Relaxed structures from a DFT study of Mn on Ga's site at the Ga core of the 30° Shockley partial in GaAs (F-43m)

They can include metastable forms and reference structures, such as a clean host or a free molecule. Learned potentials proposed many of the starting structures, and made any amorphous part.

The defect in the dipole's cell (As288Ga287Mn, charge +2, net moment 4 μB), relaxed in r2SCAN:
576
Lattice="21.4436 -19.6645 0.9696 20.3312 19.6645 -0.8532 0 0 16.0337" pbc="T T T"
As 12.494 9.402 -0.359
Ga 28.724 10.218 -0.286
As 17.195 6.134 -0.184
Ga 26.451 6.945 -0.186
As 19.486 9.399 -0.171
As 26.425 9.391 -0.205
Ga 14.824 10.219 -0.244
Ga 21.802 10.21 -0.161
As 14.847 12.688 -0.23
Ga 17.176 13.504 -0.16
Ga 24.112 13.478 -0.158
As 21.911 2.852 -0.06
Ga 17.262 3.682 -0.113
Ga 24.21 3.673 -0.075
As 24.15 6.123 -0.142
Ga 19.513 6.945 -0.149
As 21.802 12.665 -0.135
As 24.135 15.932 -0.09
As 17.235 15.969 -0.091
Ga 19.573 16.787 -0.048
As 12.973 -0.459 0.143
Ga 15.218 0.412 0.058
Ga 22.032 0.4 0.059
Ga 12.989 -2.919 0.287
Ga 26.845 -2.877 0.267
As 29.286 -6.953 0.413
As 31.63 -3.613 0.429
Ga 10.73 -6.307 0.468
Ga 31.613 -6.1 0.506
As 10.758 -3.898 0.473
As 8.394 -7.014 0.591
Ga 6.099 -2.903 0.711
Ga 33.971 -2.77 0.823
As 6.14 -0.43 0.849
Ga 3.903 0.443 0.949
As 41.2 -0.414 1.066
Ga 38.905 0.428 1.096
As 34.048 -0.312 1.226
As 4.224 2.883 1.194
Ga 6.586 3.682 1.262
As 6.64 6.139 1.368
Ga 34.498 3.781 1.511
As 34.529 6.215 1.55
Ga 8.984 6.921 1.559
Ga 11.327 10.243 1.62
As 11.43 2.805 1.683
As 32.203 2.991 1.718
As 13.691 6.127 1.722
Ga 29.9 7.011 1.698
As 29.891 9.444 1.702
As 9.582 -0.625 1.761
Ga 13.745 3.671 1.8
As 27.618 6.141 1.811
Ga 16.016 6.946 1.803
As 15.999 9.406 1.772
As 22.959 9.392 1.841
Ga 18.322 10.22 1.826
Ga 25.267 10.205 1.808
As 18.333 12.681 1.848
As 25.26 12.655 1.83
As 18.435 2.858 1.917
As 25.375 2.856 1.936
Ga 20.744 3.673 1.932
Ga 27.664 3.69 1.894
As 20.679 6.126 1.865
Ga 22.989 6.94 1.862
Ga 20.656 13.492 1.876
As 20.704 15.948 1.949
Ga 23.023 16.775 1.941
As 30.006 -0.42 2.035
As 16.285 -0.415 2.118
As 23.206 -0.423 2.074
Ga 11.767 0.392 2.076
Ga 18.584 0.409 2.079
Ga 25.494 0.405 2.058
As 18.742 -16.779 2.197
Ga 21.054 -15.951 2.164
As 21.115 -13.498 2.248
As 21.04 -3.686 2.199
Ga 16.413 -2.867 2.22
Ga 23.349 -2.874 2.208
Ga 16.507 -12.654 2.313
Ga 23.435 -12.684 2.259
As 16.506 -10.208 2.337
As 23.452 -10.229 2.291
Ga 18.818 -9.399 2.292
Ga 25.776 -9.422 2.336
As 25.762 -6.965 2.314
As 18.79 -6.949 2.276
Ga 21.102 -6.138 2.263
As 14.12 -3.703 2.307
As 28.039 -3.694 2.307
Ga 30.351 -2.839 2.348
Ga 14.159 -6.155 2.352
Ga 28.085 -6.152 2.389
Ga 9.556 -3.013 2.404
Ga 32.124 0.643 2.442
As 30.45 -10.266 2.488
Ga 11.877 -9.434 2.471
As 11.863 -6.994 2.495
As 32.79 -6.942 2.54
Ga 7.233 -6.204 2.611
Ga 35.126 -6.139 2.728
As 7.25 -3.76 2.662
Ga 7.491 0.41 2.74
As 35.183 -3.668 2.796
Ga 37.539 -2.872 2.896
As 2.83 -0.425 2.954
Ga 0.549 0.427 3.001
As 37.758 -0.415 3.088
Ga 35.472 0.402 3.165
As 7.798 2.822 3.256
As 35.622 2.877 3.459
Ga 10.172 3.58 3.608
As 10.165 6.065 3.595
Ga 33.378 7.01 3.571
As 12.494 9.399 3.648
Ga 31.083 3.857 3.719
As 31.054 6.269 3.697
Ga 12.493 6.923 3.7
Ga 28.733 10.231 3.726
As 14.93 2.852 3.848
As 17.19 6.128 3.825
Ga 26.458 6.955 3.817
As 19.486 9.401 3.835
As 26.43 9.403 3.804
Ga 14.823 10.218 3.761
Ga 21.803 10.214 3.847
As 14.844 12.686 3.774
As 28.844 2.865 3.876
Ga 17.254 3.672 3.9
Ga 24.215 3.676 3.932
As 24.157 6.128 3.867
Ga 19.509 6.944 3.859
As 21.812 12.672 3.871
Ga 17.175 13.492 3.855
Ga 24.127 13.489 3.85
As 24.176 15.947 3.917
As 17.232 15.951 3.931
As 21.917 2.856 3.95
Ga 19.563 16.778 3.966
As 19.77 -0.416 4.08
As 26.619 -0.427 4.099
Ga 15.062 0.409 4.091
Ga 22.062 0.406 4.071
Ga 28.894 0.389 4.053
As 22.193 -16.78 4.16
Ga 24.523 -15.952 4.175
Ga 17.59 -15.949 4.215
As 17.58 -3.687 4.222
As 24.525 -3.696 4.234
Ga 19.88 -2.867 4.195
As 12.737 -0.437 4.198
As 17.648 -13.494 4.295
As 24.59 -13.499 4.265
Ga 19.961 -12.676 4.259
Ga 26.922 -12.69 4.332
As 19.97 -10.221 4.292
Ga 22.287 -9.41 4.291
As 15.331 -6.957 4.342
As 22.266 -6.956 4.276
Ga 24.585 -6.15 4.303
Ga 17.635 -6.137 4.283
Ga 12.943 -2.885 4.3
Ga 26.838 -2.874 4.273
As 13.052 -10.226 4.443
As 26.952 -10.228 4.354
Ga 15.354 -9.402 4.353
As 29.296 -6.943 4.415
As 31.654 -3.588 4.409
Ga 29.285 -9.418 4.464
Ga 10.671 -6.139 4.487
Ga 31.623 -6.078 4.505
As 10.638 -3.662 4.497
As 8.383 -6.99 4.604
Ga 6.168 -2.907 4.715
Ga 34.037 -2.845 4.811
As 6.409 -0.443 4.809
Ga 4.082 0.415 4.926
Ga 32.239 0.662 4.918
As 41.158 -0.422 5.09
Ga 38.88 0.428 5.136
As 34.38 -0.424 5.208
As 4.251 2.87 5.194
Ga 6.601 3.671 5.256
As 6.649 6.133 5.365
Ga 34.522 3.779 5.478
As 34.544 6.212 5.546
Ga 8.989 6.92 5.559
Ga 11.327 10.242 5.624
As 11.388 2.781 5.714
As 32.242 2.992 5.665
As 13.678 6.11 5.734
Ga 29.897 7.017 5.719
As 29.891 9.449 5.722
Ga 13.725 3.646 5.817
As 27.617 6.145 5.817
Ga 16.007 6.936 5.811
As 15.994 9.397 5.778
As 22.957 9.391 5.85
Ga 18.32 10.212 5.835
Ga 25.265 10.201 5.817
As 25.254 12.649 5.845
As 18.439 2.86 5.924
As 25.379 2.858 5.945
Ga 20.747 3.676 5.939
Ga 27.667 3.693 5.852
As 20.679 6.128 5.873
Ga 22.989 6.94 5.867
As 18.336 12.671 5.858
Ga 20.658 13.489 5.882
Ga 23.029 16.781 5.938
As 30.246 -0.355 6.016
As 20.71 15.947 5.953
As 16.306 -0.42 6.068
As 23.205 -0.42 6.106
Ga 18.597 0.411 6.055
Ga 25.494 0.407 6.089
As 18.73 -16.779 6.2
Ga 21.046 -15.948 6.172
As 21.043 -3.684 6.215
Ga 16.413 -2.871 6.215
Ga 23.353 -2.872 6.22
As 21.11 -13.495 6.255
Ga 16.517 -12.652 6.313
Ga 23.43 -12.675 6.267
As 16.511 -10.207 6.348
As 23.454 -10.22 6.298
Ga 18.82 -9.397 6.302
Ga 25.78 -9.412 6.346
As 25.775 -6.952 6.321
As 18.792 -6.946 6.29
Ga 14.163 -6.157 6.347
Ga 21.103 -6.136 6.275
As 14.121 -3.707 6.286
As 28.072 -3.669 6.301
Ga 30.391 -2.798 6.329
Ga 11.629 0.381 6.272
Ga 11.876 -9.433 6.445
As 11.866 -6.996 6.438
Ga 28.102 -6.134 6.39
As 30.451 -10.268 6.492
As 32.789 -6.943 6.543
Ga 7.227 -6.216 6.635
Ga 9.524 -3.012 6.622
Ga 35.131 -6.168 6.748
As 7.224 -3.777 6.71
As 35.189 -3.706 6.818
Ga 37.538 -2.885 6.919
As 2.859 -0.416 6.901
Ga 7.351 0.43 6.938
Ga 0.569 0.425 6.971
As 37.764 -0.426 7.146
Ga 35.509 0.462 7.19
As 9.518 -0.619 7.25
As 7.761 2.848 7.283
As 35.634 2.908 7.453
Ga 10.15 3.597 7.63
As 10.156 6.075 7.606
Ga 33.383 7.016 7.564
Ga 31.076 3.775 7.665
As 31.077 6.21 7.693
Ga 12.489 6.925 7.708
As 12.493 9.398 7.654
Ga 28.724 10.219 7.742
As 17.193 6.136 7.833
Ga 26.452 6.946 7.825
As 19.484 9.4 7.846
As 26.424 9.392 7.814
Ga 14.827 10.206 7.773
As 14.853 12.668 7.788
As 14.949 2.851 7.856
As 28.825 2.893 7.873
Ga 17.259 3.684 7.904
Ga 24.213 3.676 7.936
As 24.15 6.126 7.877
Ga 19.511 6.946 7.868
Ga 21.8 10.211 7.856
As 21.801 12.665 7.882
Ga 17.183 13.486 7.866
Ga 24.112 13.478 7.86
As 17.244 15.946 7.944
As 24.134 15.932 7.929
Ga 29.013 0.452 7.979
As 21.913 2.855 7.959
Ga 19.58 16.779 7.978
As 19.733 -0.412 8.097
As 26.725 -0.415 8.085
Ga 15.215 0.413 8.075
Ga 22.034 0.404 8.087
As 22.195 -16.782 8.16
Ga 24.527 -15.956 8.174
Ga 17.611 -15.942 8.228
As 17.565 -3.681 8.233
As 24.547 -3.684 8.239
Ga 19.869 -2.863 8.204
As 12.971 -0.459 8.161
As 17.653 -13.49 8.302
As 24.59 -13.502 8.265
Ga 19.966 -12.672 8.269
Ga 26.925 -12.702 8.333
As 19.976 -10.219 8.3
Ga 22.293 -9.405 8.3
As 22.276 -6.95 8.283
Ga 17.624 -6.133 8.292
Ga 24.596 -6.141 8.309
Ga 12.988 -2.919 8.306
Ga 26.866 -2.87 8.269
As 13.034 -10.207 8.449
As 26.952 -10.237 8.359
Ga 15.346 -9.401 8.359
As 15.317 -6.953 8.353
As 29.291 -6.95 8.422
As 31.635 -3.611 8.411
Ga 29.283 -9.427 8.47
Ga 10.73 -6.306 8.49
Ga 31.619 -6.103 8.513
As 10.758 -3.898 8.493
As 8.393 -7.013 8.616
Ga 6.099 -2.903 8.729
Ga 33.999 -2.9 8.81
As 6.14 -0.43 8.866
Ga 3.903 0.442 8.967
As 34.294 -0.433 9.133
As 41.213 -0.422 9.102
Ga 38.927 0.42 9.158
As 4.223 2.882 9.212
Ga 6.585 3.681 9.279
As 6.638 6.137 9.384
Ga 34.556 3.78 9.491
As 34.544 6.21 9.546
Ga 32.229 0.654 9.605
Ga 8.983 6.917 9.574
Ga 11.325 10.232 9.634
As 11.429 2.805 9.699
As 32.238 3.035 9.693
As 13.689 6.127 9.739
Ga 29.914 6.988 9.716
As 29.898 9.426 9.726
As 9.581 -0.624 9.777
Ga 13.744 3.671 9.817
As 27.622 6.145 9.826
Ga 16.015 6.945 9.822
As 15.997 9.403 9.795
Ga 18.321 10.215 9.848
Ga 25.266 10.205 9.825
As 25.26 12.655 9.847
As 18.433 2.859 9.934
As 25.381 2.856 9.949
Ga 20.742 3.676 9.948
Ga 27.661 3.699 9.874
As 20.676 6.128 9.882
Ga 22.986 6.942 9.877
As 22.957 9.393 9.858
As 18.335 12.673 9.874
Ga 20.657 13.488 9.897
As 20.707 15.943 9.973
Ga 23.026 16.774 9.961
As 16.28 -0.415 10.136
As 23.238 -0.418 10.092
As 30.147 -0.416 10.083
Ga 11.765 0.393 10.093
Ga 18.577 0.411 10.096
Ga 25.54 0.407 10.069
As 18.739 -16.784 10.213
Ga 21.056 -15.952 10.182
As 21.049 -3.682 10.215
Ga 16.411 -2.867 10.237
Ga 23.361 -2.87 10.222
As 21.113 -13.498 10.264
Ga 16.522 -12.655 10.322
Ga 23.435 -12.683 10.275
As 23.454 -10.226 10.307
Ga 18.821 -9.398 10.306
As 25.772 -6.957 10.329
As 18.795 -6.947 10.292
Ga 21.107 -6.134 10.278
As 14.118 -3.704 10.325
As 28.063 -3.681 10.315
As 16.51 -10.211 10.35
Ga 25.779 -9.418 10.352
Ga 14.158 -6.157 10.37
Ga 28.098 -6.148 10.401
Ga 9.555 -3.011 10.422
Ga 30.398 -2.878 10.366
As 30.447 -10.271 10.503
Ga 11.88 -9.442 10.49
As 11.864 -7.001 10.515
As 32.786 -6.954 10.554
Ga 7.232 -6.202 10.631
As 7.249 -3.759 10.681
Ga 35.129 -6.178 10.75
As 35.179 -3.716 10.817
Ga 7.492 0.411 10.756
Ga 37.531 -2.89 10.922
As 2.838 -0.427 10.976
Ga 0.561 0.425 11.027
As 37.727 -0.425 11.133
Ga 35.457 0.456 11.186
As 7.798 2.823 11.272
As 35.625 2.9 11.479
Ga 10.172 3.58 11.626
As 10.165 6.065 11.612
Ga 33.399 6.977 11.586
Ga 31.054 3.782 11.735
As 31.078 6.208 11.712
Ga 12.493 6.923 11.718
As 12.493 9.399 11.667
Ga 28.735 10.224 11.742
As 17.188 6.128 11.844
Ga 26.455 6.955 11.833
As 26.43 9.402 11.819
Ga 14.822 10.218 11.786
As 14.838 12.686 11.808
As 14.928 2.853 11.865
As 28.811 2.888 11.895
Ga 17.252 3.673 11.917
Ga 24.213 3.678 11.943
As 24.155 6.129 11.881
Ga 19.508 6.943 11.878
As 19.486 9.398 11.855
Ga 21.803 10.213 11.866
As 21.813 12.67 11.891
Ga 17.171 13.491 11.876
Ga 24.127 13.488 11.868
As 24.179 15.946 11.935
As 21.916 2.855 11.962
As 17.224 15.952 11.958
Ga 19.558 16.778 11.985
As 19.77 -0.417 12.09
As 26.692 -0.425 12.108
Ga 15.058 0.409 12.108
Ga 22.062 0.405 12.075
Ga 28.965 0.452 12.071
As 22.19 -16.78 12.179
Ga 17.613 -15.952 12.241
Ga 24.52 -15.954 12.193
As 17.58 -3.69 12.238
As 24.54 -3.689 12.248
Ga 19.881 -2.868 12.209
As 12.734 -0.438 12.215
As 17.648 -13.496 12.314
As 24.586 -13.501 12.282
Ga 19.963 -12.675 12.278
Ga 26.918 -12.695 12.348
As 19.971 -10.22 12.308
Ga 22.289 -9.408 12.308
As 22.271 -6.952 12.291
Ga 17.634 -6.141 12.298
Ga 24.592 -6.146 12.319
Ga 12.941 -2.886 12.316
Ga 26.861 -2.88 12.289
As 26.946 -10.235 12.371
Ga 15.354 -9.412 12.367
As 15.329 -6.965 12.358
As 29.281 -6.961 12.434
As 31.613 -3.65 12.442
As 13.055 -10.252 12.46
Ga 29.278 -9.433 12.481
Ga 10.671 -6.142 12.503
Ga 31.61 -6.13 12.529
As 10.637 -3.664 12.514
As 8.384 -6.995 12.62
Ga 6.169 -2.904 12.732
Ga 33.967 -2.92 12.797
As 6.415 -0.441 12.827
Ga 4.09 0.415 12.944
As 34.252 -0.493 13.114
As 41.155 -0.422 13.104
Ga 38.874 0.422 13.179
As 4.252 2.871 13.211
Ga 6.601 3.672 13.273
As 6.649 6.132 13.381
Ga 34.57 3.747 13.558
As 34.547 6.19 13.581
Ga 8.988 6.919 13.577
Ga 11.327 10.239 13.646
Ga 32.241 0.632 13.684
As 11.388 2.782 13.731
As 32.24 3.023 13.73
Ga 29.907 6.99 13.735
As 29.895 9.428 13.729
Ga 13.725 3.647 13.835
As 13.678 6.111 13.753
As 27.615 6.148 13.833
Ga 16.007 6.937 13.831
As 15.994 9.398 13.8
Ga 25.265 10.2 13.834
As 18.439 2.858 13.939
Ga 27.646 3.703 13.902
As 20.679 6.126 13.889
Ga 22.989 6.939 13.884
As 22.957 9.389 13.866
Ga 18.32 10.213 13.854
As 25.255 12.648 13.861
As 18.336 12.673 13.876
Ga 20.658 13.491 13.899
As 25.367 2.854 13.956
Ga 20.747 3.674 13.954
As 20.71 15.948 13.969
Ga 23.03 16.782 13.954
As 16.305 -0.422 14.082
As 23.204 -0.424 14.102
As 30.138 -0.421 14.116
Ga 18.596 0.409 14.066
Ga 25.492 0.404 14.084
As 18.725 -16.779 14.236
Ga 21.042 -15.949 14.193
As 21.042 -3.686 14.228
Ga 16.412 -2.873 14.229
Ga 23.353 -2.875 14.232
As 21.108 -13.495 14.274
Ga 16.518 -12.658 14.337
Ga 23.429 -12.677 14.285
As 23.451 -10.222 14.316
Ga 18.819 -9.401 14.319
As 25.768 -6.958 14.34
As 18.79 -6.95 14.306
Ga 21.103 -6.139 14.29
As 14.12 -3.71 14.301
As 28.055 -3.685 14.332
Ga 11.629 0.382 14.289
As 16.507 -10.212 14.365
Ga 25.777 -9.417 14.364
Ga 14.163 -6.162 14.362
Ga 28.095 -6.151 14.415
Ga 30.388 -2.881 14.397
As 30.449 -10.27 14.511
Ga 11.878 -9.445 14.459
As 11.866 -7.005 14.452
As 32.785 -6.948 14.571
Ga 7.227 -6.215 14.648
Ga 9.524 -3.011 14.638
As 7.225 -3.776 14.726
Ga 35.118 -6.133 14.772
As 35.148 -3.66 14.851
Ga 37.509 -2.842 14.922
As 2.863 -0.416 14.915
Ga 0.573 0.425 14.983
Ga 7.354 0.432 14.956
As 37.664 -0.373 15.135
As 9.519 -0.618 15.268
Mn 35.317 0.432 15.251
As 7.762 2.85 15.3
As 35.646 2.891 15.558
Ga 10.152 3.598 15.648
As 10.157 6.077 15.624
Ga 33.377 7.006 15.599
As 31.069 6.201 15.721
Ga 12.49 6.927 15.727
Ga 31.057 3.764 15.782
As 14.951 2.85 15.872
As 28.799 2.888 15.901
As 19.731 -0.415 16.106
As 26.65 -0.427 16.097
Ga 28.912 0.448 16.065
As 22.197 -16.782 16.176
Ga 24.528 -15.956 16.19
As 17.563 -3.684 16.248
Ga 19.868 -2.866 16.218
Ga 17.593 -15.924 16.262
As 17.655 -13.476 16.329
As 24.591 -13.502 16.282
Ga 19.968 -12.669 16.29
Ga 26.925 -12.703 16.35
As 19.975 -10.217 16.319
Ga 22.291 -9.407 16.319
As 22.27 -6.954 16.301
Ga 17.623 -6.137 16.308
Ga 24.588 -6.148 16.328
As 24.53 -3.693 16.258
As 26.95 -10.239 16.378
Ga 15.342 -9.405 16.378
As 15.315 -6.956 16.369
As 13.031 -10.213 16.466
Ga 29.282 -9.428 16.489
